Relaxed surfaces of ScC2Mo2H (P-3m1)

Miller indices refer to the conventional cell with roughly a = 3.1 Å, c = 7.4 Å. A slab's termination, or an adsorbate's site, needn't be the most stable one. Unless it was free, the lattice is the bulk crystal's, which may come from another functional.

A (01-12) slab (10 C, 5 H, 10 Mo and 5 Sc atoms), relaxed in r2SCAN:
30
Lattice="3.0581 0 0 0 9.2869 0 0 0 23.8051" pbc="T T F"
C 1.529 1.745 7.345
H 1.529 4.655 7.415
C 1.529 7.468 7.53
Sc 0 9.187 7.456
Mo 0 3.037 7.665
Mo 0 6.122 7.786
C 0 3.165 9.63
Sc 1.529 1.427 9.733
H 0 6.099 9.726
Mo 1.529 7.61 9.742
C 0 9.064 9.745
Mo 1.529 4.669 9.779
C 1.529 4.733 11.832
Sc 0 3.021 11.903
Mo 0 6.203 11.912
H 1.529 7.665 11.903
Mo 0 9.126 11.893
C 1.529 1.309 11.973
Mo 1.529 1.374 14.027
Sc 1.529 4.615 14.072
C 0 6.265 14.06
Mo 1.529 7.719 14.063
H 0 9.23 14.079
C 0 2.877 14.176
Mo 0 9.207 16.019
Mo 0 3.006 16.14
Sc 0 6.142 16.349
C 1.529 7.861 16.275
H 1.529 1.388 16.391
C 1.529 4.298 16.46

A (01-11) slab (20 C, 10 H, 20 Mo and 10 Sc atoms), relaxed in r2SCAN:
60
Lattice="3.0581 0 0 0 16.1498 0 0 0 27.4096" pbc="T T F"
H 0 3.967 7.525
Mo 1.529 5.045 8.165
C 0 6.404 8.222
Mo 0 13.098 8.249
C 1.529 14.425 8.245
Sc 1.529 8.046 8.6
Sc 0 16.109 8.634
C 1.529 1.64 8.996
C 0 9.743 8.963
Mo 0 2.93 9.536
Mo 1.529 10.993 9.539
H 1.529 4.372 9.939
H 0 12.416 10.007
Mo 0 5.887 10.399
Mo 1.529 13.975 10.433
C 1.529 7.282 10.785
C 0 15.362 10.814
Sc 1.529 0.835 11.205
Sc 0 8.9 11.199
C 0 2.516 11.554
C 1.529 10.593 11.561
Mo 1.529 3.916 12.037
Mo 0 11.979 12.06
H 0 5.361 12.414
H 1.529 13.442 12.424
Mo 1.529 6.759 12.875
Mo 0 14.827 12.899
C 1.529 0.08 13.341
C 0 8.155 13.327
Sc 0 1.737 13.705
Sc 1.529 9.812 13.705
C 1.529 3.395 14.069
C 0 11.47 14.082
Mo 0 4.798 14.511
Mo 1.529 12.865 14.535
H 1.529 6.182 14.985
H 0 14.264 14.996
Mo 0 7.646 15.35
Mo 1.529 15.708 15.372
C 1.529 9.032 15.849
C 0 0.958 15.856
Sc 1.529 2.639 16.205
Sc 0 10.724 16.211
C 0 4.263 16.595
C 1.529 12.342 16.624
Mo 1.529 5.65 16.977
Mo 0 13.737 17.01
H 0 7.208 17.402
H 1.529 15.252 17.471
Mo 0 0.544 17.873
Mo 1.529 8.631 17.871
C 1.529 1.834 18.414
C 0 9.882 18.446
Sc 0 3.516 18.776
Sc 1.529 11.578 18.81
C 1.529 5.2 19.165
Mo 0 6.526 19.161
C 0 13.22 19.187
Mo 1.529 14.579 19.245
H 0 15.657 19.884

A (01-13) slab (24 C, 12 H, 24 Mo and 12 Sc atoms), relaxed in r2SCAN:
72
Lattice="3.0581 0 0 0 22.0288 0 0 0 25.9053" pbc="T T F"
H 0 2.234 7.47
C 1.529 10.635 7.78
Mo 0 11.917 7.815
Mo 1.529 1.004 7.91
C 0 21.671 7.903
Sc 0 8.908 8.285
Sc 1.529 19.989 8.344
C 1.529 7.288 8.693
C 0 18.333 8.768
H 1.529 4.57 9.074
H 0 15.617 9.119
Mo 0 6.006 9.2
Mo 1.529 17.058 9.265
Mo 0 3.152 9.606
C 0 12.775 9.609
Mo 1.529 14.189 9.656
C 1.529 1.663 9.751
Sc 1.529 10.925 10.175
Sc 0 21.936 10.254
C 0 9.326 10.529
C 1.529 20.338 10.615
Mo 1.529 7.89 10.812
Mo 0 18.903 10.897
H 0 6.428 11.105
H 1.529 17.451 11.175
Mo 1.529 5.021 11.429
Mo 0 16.058 11.503
C 0 3.526 11.595
C 1.529 14.557 11.628
Sc 1.529 1.896 12.047
Sc 0 12.915 12.018
C 0 0.259 12.449
C 1.529 11.273 12.376
Mo 0 9.809 12.606
Mo 1.529 20.827 12.694
H 1.529 8.368 12.912
H 0 19.392 12.993
Mo 0 6.933 13.212
Mo 1.529 17.952 13.299
C 1.529 5.472 13.456
C 0 16.488 13.529
Sc 0 3.835 13.859
Sc 1.529 14.846 13.888
C 1.529 2.205 14.311
C 0 13.203 14.278
Mo 1.529 11.702 14.402
Mo 0 0.711 14.477
H 0 10.309 14.731
H 1.529 21.332 14.8
Mo 1.529 8.857 15.008
Mo 0 19.87 15.093
C 0 7.422 15.29
C 1.529 18.434 15.377
Sc 1.529 5.825 15.651
Sc 0 16.835 15.73
C 0 4.068 16.154
Mo 0 13.571 16.249
Mo 1.529 2.579 16.3
C 1.529 14.985 16.297
Mo 0 10.703 16.64
Mo 1.529 21.754 16.705
H 0 1.162 16.831
H 1.529 12.143 16.786
C 1.529 9.427 17.137
C 0 20.473 17.212
Sc 0 7.771 17.561
Sc 1.529 18.852 17.621
Mo 0 4.728 17.995
C 1.529 6.089 18.003
Mo 1.529 15.843 18.09
C 0 17.125 18.125
H 1.529 3.498 18.436
